Relaxed structures: MnGa12

Films of MnGa12 with (001) faces were cut to different thicknesses. Each has the bulk's composition, and bare surfaces. The in-plane lattice was held at the bulk's, and all atoms relaxed.

The (001) surface of MnGa12 (Im-3), 3.7 Å film, spin-polarized, relaxed in PBEsol:
13
Lattice="7.4557 0 0 0 7.4557 0 0 0 15.8974" pbc="T T F"
Ga 0 1.327 6.523
Ga 0 6.129 6.523
Ga 1.366 3.728 6.562
Ga 6.089 3.728 6.562
Ga 2.365 1.475 7.949
Ga 5.091 1.475 7.949
Mn 3.728 3.728 7.949
Ga 2.365 5.98 7.949
Ga 5.091 5.98 7.949
Ga 1.366 3.728 9.336
Ga 6.089 3.728 9.336
Ga 0 1.327 9.374
Ga 0 6.129 9.374

The (001) surface of MnGa12 (Im-3), 3.7 Å film, spin-polarized, relaxed in r2SCAN:
13
Lattice="7.6133 0 0 0 7.6133 0 0 0 15.8974" pbc="T T F"
Ga 0 1.367 6.53
Ga 0 6.246 6.53
Ga 1.324 3.807 6.556
Ga 6.29 3.807 6.556
Ga 2.378 1.522 7.949
Ga 5.236 1.522 7.949
Mn 3.807 3.807 7.949
Ga 2.378 6.092 7.949
Ga 5.236 6.092 7.949
Ga 1.324 3.807 9.341
Ga 6.29 3.807 9.341
Ga 0 1.367 9.367
Ga 0 6.246 9.367

The (001) surface of MnGa12 (Im-3), 7.5 Å film, spin-polarized, relaxed in PBEsol:
26
Lattice="7.4557 0 0 0 7.4557 0 0 0 19.6263" pbc="T T F"
Ga 0 1.306 6.624
Ga 0 6.149 6.624
Ga 1.442 3.728 6.704
Ga 6.014 3.728 6.704
Ga 2.408 1.418 7.803
Ga 5.048 1.418 7.803
Ga 2.408 6.038 7.803
Ga 5.048 6.038 7.803
Mn 3.728 3.728 8.125
Ga 0 1.446 9.325
Ga 0 6.009 9.325
Ga 1.466 3.728 9.471
Ga 5.989 3.728 9.471
Ga 2.262 0 10.156
Ga 5.194 0 10.156
Ga 3.728 2.282 10.302
Ga 3.728 5.174 10.302
Mn 0 0 11.502
Ga 1.32 2.31 11.824
Ga 6.136 2.31 11.824
Ga 1.32 5.146 11.824
Ga 6.136 5.146 11.824
Ga 2.286 0 12.923
Ga 5.169 0 12.923
Ga 3.728 2.422 13.002
Ga 3.728 5.034 13.002

The (001) surface of MnGa12 (Im-3), 7.5 Å film, spin-polarized, relaxed in r2SCAN (doubtful):
26
Lattice="7.6133 0 0 0 7.6133 0 0 0 19.6263" pbc="T T F"
Ga 0 1.321 6.703
Ga 0 6.292 6.703
Ga 1.33 3.807 6.971
Ga 6.283 3.807 6.971
Ga 2.472 1.427 7.659
Ga 5.141 1.427 7.659
Ga 2.472 6.186 7.659
Ga 5.141 6.186 7.659
Mn 3.807 3.807 8.086
Ga 0 1.697 9.391
Ga 0 5.916 9.391
Ga 1.683 3.807 9.716
Ga 5.93 3.807 9.716
Ga 2.124 0 9.91
Ga 5.49 0 9.91
Ga 3.807 2.11 10.235
Ga 3.807 5.503 10.235
Mn 0 0 11.54
Ga 1.334 2.38 11.968
Ga 6.279 2.38 11.968
Ga 1.334 5.234 11.968
Ga 6.279 5.234 11.968
Ga 2.476 0 12.655
Ga 5.137 0 12.655
Ga 3.807 2.485 12.923
Ga 3.807 5.128 12.923

The (001) surface of MnGa12 (Im-3), 11.2 Å film, spin-polarized, relaxed in PBEsol:
39
Lattice="7.4557 0 0 0 7.4557 0 0 0 23.3552" pbc="T T F"
Ga 1.492 3.728 6.613
Ga 5.963 3.728 6.613
Ga 0 1.298 6.69
Ga 0 6.157 6.69
Ga 2.413 1.397 7.795
Ga 5.043 1.397 7.795
Ga 2.413 6.059 7.795
Ga 5.043 6.059 7.795
Mn 3.728 3.728 8.049
Ga 0 1.408 9.387
Ga 1.458 3.728 9.384
Ga 5.998 3.728 9.384
Ga 0 6.048 9.387
Ga 2.266 0 10.248
Ga 5.189 0 10.248
Ga 3.728 2.294 10.257
Ga 3.728 5.161 10.257
Mn 0 0 11.678
Ga 1.39 2.274 11.678
Ga 6.065 2.274 11.678
Ga 1.39 5.182 11.678
Ga 6.065 5.182 11.678
Ga 2.266 0 13.108
Ga 5.189 0 13.108
Ga 3.728 2.294 13.098
Ga 3.728 5.161 13.098
Ga 0 1.408 13.969
Ga 1.458 3.728 13.971
Ga 5.998 3.728 13.971
Ga 0 6.048 13.969
Mn 3.728 3.728 15.306
Ga 2.413 1.397 15.56
Ga 5.043 1.397 15.56
Ga 2.413 6.059 15.56
Ga 5.043 6.059 15.56
Ga 0 1.298 16.665
Ga 1.492 3.728 16.742
Ga 5.963 3.728 16.742
Ga 0 6.157 16.665

The (001) surface of MnGa12 (Im-3), 11.2 Å film, spin-polarized, relaxed in r2SCAN (doubtful):
39
Lattice="7.6133 0 0 0 7.6133 0 0 0 23.3552" pbc="T T F"
Ga 1.417 3.807 6.637
Ga 6.196 3.807 6.637
Ga 0 1.305 6.698
Ga 0 6.308 6.698
Ga 2.458 1.395 7.752
Ga 5.155 1.395 7.752
Ga 2.458 6.218 7.752
Ga 5.155 6.218 7.752
Mn 3.807 3.807 7.93
Ga 0 1.47 9.381
Ga 1.502 3.807 9.423
Ga 6.112 3.807 9.423
Ga 0 6.143 9.381
Ga 2.349 0 10.219
Ga 5.264 0 10.219
Ga 3.807 2.327 10.259
Ga 3.807 5.287 10.259
Mn 0 0 11.678
Ga 1.459 2.309 11.678
Ga 6.154 2.309 11.678
Ga 1.459 5.304 11.678
Ga 6.154 5.304 11.678
Ga 2.349 0 13.136
Ga 5.264 0 13.136
Ga 3.807 2.327 13.096
Ga 3.807 5.287 13.096
Ga 1.502 3.807 13.932
Ga 6.112 3.807 13.932
Ga 0 1.47 13.974
Ga 0 6.143 13.974
Mn 3.807 3.807 15.425
Ga 2.458 1.395 15.603
Ga 5.155 1.395 15.603
Ga 2.458 6.218 15.603
Ga 5.155 6.218 15.603
Ga 0 1.305 16.657
Ga 1.417 3.807 16.718
Ga 6.196 3.807 16.718
Ga 0 6.308 16.657
